Relaxed point defects in CuDyS2 (R-3m)

Each is one defect in a periodic cell, named by the atoms that it adds and removes. Nearby atoms may have rearranged, and its site needn't be the most stable one. Unless it was free, the lattice is the bulk crystal's, which may come from another functional.

P in place of one S atom (Cu12Dy12PS23, charge +1), loosely relaxed in r2SCAN:
48
Lattice="-8.1459 2.3515 -7.046 -2.0365 -8.2303 -7.046 -10.1824 1.1758 7.046" pbc="T T T"
P -9.873 -5.709 -11.648
Dy -10.386 -3.203 -10.665
S -8.545 -4.929 -9.68
S -16.306 -4.68 -9.195
S -12.303 -4.517 -9.148
S -10.171 -1.111 -9.047
Cu -8.771 -5.094 -7.444
Cu -16.393 -4.721 -7.065
Cu -12.208 -4.601 -7.028
Cu -10.312 -1.095 -6.939
Cu -19.547 -4.21 -6.745
S -8.275 -4.778 -5.29
S -16.165 -4.846 -4.953
S -4.216 -4.582 -5.029
S -6.077 -1.356 -5.023
S -14.231 -1.159 -5.01
S -12.245 -4.689 -4.902
S -10.21 -1.015 -4.833
S -12.103 2.246 -4.824
Dy -16.33 -2.374 -3.82
Dy -6.208 -5.897 -3.677
Dy -8.21 -2.43 -3.674
Dy -10.189 -5.878 -3.576
Dy -5.927 0.837 -3.604
Dy -12.225 -2.318 -3.498
Dy -14.234 1.151 -3.482
Dy -14.154 -5.87 -3.359
Dy -4.076 -2.355 -3.417
Dy -10.107 1.221 -3.198
S -6.201 -3.584 -2.207
S -14.375 -3.434 -2.191
S -16.283 -0.157 -2.186
S -10.176 -3.547 -2.146
S -8.029 -0.166 -2.091
S -12.231 -0.011 -1.974
S -4 -0.026 -1.993
Cu -6.127 -3.545 -0.085
Cu -14.294 -3.336 -0.088
Cu -16.158 -0.129 -0.084
Cu -10.292 -3.637 -0.015
Cu -8.036 -0.004 0.027
Cu -4.055 -0.144 0.115
Cu -12.227 0.003 0.151
S -10.247 -3.341 2.092
S -8.146 -0.025 2.155
S -12.184 0.024 2.277
Dy -10.131 -1.09 3.69
S -10.029 1.262 5.23

P in place of one S atom (Cu12Dy12PS23, atomic moments summing to 0.7 μB), relaxed in r2SCAN:
48
Lattice="-8.1459 2.3515 -7.046 -2.0365 -8.2303 -7.046 -10.1824 1.1758 7.046" pbc="T T T"
P -10.204 -5.913 -12.06
Dy -10.164 -3.541 -10.549
S -16.308 -4.689 -9.165
S -12.223 -4.696 -9.16
S -8.12 -4.686 -9.151
S -10.174 -1.183 -9.156
Cu -16.324 -4.68 -7.048
Cu -12.237 -4.709 -7.048
Cu -8.094 -4.679 -7.041
Cu -4.079 -4.696 -7.034
Cu -14.269 -1.179 -7.032
Cu -10.159 -1.189 -7.039
Cu -6.125 -1.187 -7.03
S -16.276 -4.689 -4.933
S -12.22 -4.687 -4.936
S -8.123 -4.685 -4.931
S -4.06 -4.71 -4.918
S -14.247 -1.167 -4.917
S -10.185 -1.177 -4.92
S -6.109 -1.156 -4.914
Dy -10.167 -5.873 -3.574
Dy -14.258 -5.872 -3.549
Dy -6.107 -5.876 -3.516
Dy -12.222 -2.353 -3.509
Dy -4.08 -2.356 -3.505
Dy -16.279 -2.345 -3.527
Dy -8.145 -2.341 -3.516
Dy -14.268 1.176 -3.5
Dy -10.221 1.174 -3.497
Dy -6.083 1.2 -3.494
S -14.256 -3.539 -2.107
S -10.179 -3.545 -2.128
S -6.116 -3.527 -2.103
S -16.314 0 -2.102
S -12.257 -0.021 -2.094
S -8.143 0.012 -2.127
S -4.043 -0.001 -2.1
Cu -10.175 -3.552 -0.012
Cu -12.258 -0.028 0.017
Cu -8.132 0.03 -0.015
Cu -4.048 0.032 0.016
S -10.176 -3.535 2.105
S -12.236 -0.012 2.127
S -8.138 -0.008 2.099
S -4.106 0.01 2.134
Dy -10.179 -1.19 3.492
S -10.168 1.179 4.854
Cu -10.181 1.157 6.978
